Relaxed crystal structures

RbCuO2 (Cmcm), no spin, relaxed in r2SCAN:
{"group": "Cmcm", "cell": {"a": 4.843, "b": 11.873, "c": 5.406}, "sites": [["Rb", "4c", 0, 0.3086, 0.25], ["Cu", "4c", 0, 1.002, 0.25], ["O", "8f", 0, 0.1024, -0.0038]]}

TlCuO2 (Cmcm), relaxed in r2SCAN:
{"group": "Cmcm", "cell": {"a": 3.756, "b": 13.369, "c": 5.395}, "sites": [["Tl", "4c", 0, 0.3052, 0.25], ["Cu", "4c", 0, 0.0034, 0.25], ["O", "8f", 0, 0.0916, -0.0075]]}

KCuO2 (Cmcm), no spin, relaxed in r2SCAN:
{"group": "Cmcm", "cell": {"a": 4.422, "b": 11.588, "c": 5.393}, "sites": [["K", "4c", 0, 0.302, 0.25], ["Cu", "4c", 0, 0.0023, 0.25], ["O", "8f", 0, 0.1051, -0.0044]]}

AgBaCuO4 (C2/m), relaxed in r2SCAN:
{"group": "C2/m", "cell": {"a": 6.931, "b": 5.627, "c": 6.857, "beta": 120.87}, "sites": [["Ba", "2a", 0, 0, 0], ["Cu", "2d", 0, 0.5, 0.5], ["Ag", "2c", 0, 0, 0.5], ["O", "8j", 0.4043, 0.2302, 0.2826]]}

SrCu2O4 (Fmmm), no spin, relaxed in r2SCAN:
{"group": "Fmmm", "cell": {"a": 6.595, "b": 11.149, "c": 5.296}, "sites": [["Sr", "4a", 0, 0, 0], ["Cu", "8e", 0.25, 0.25, 0], ["O", "16k", 0.25, 0.1391, 0.25]]}
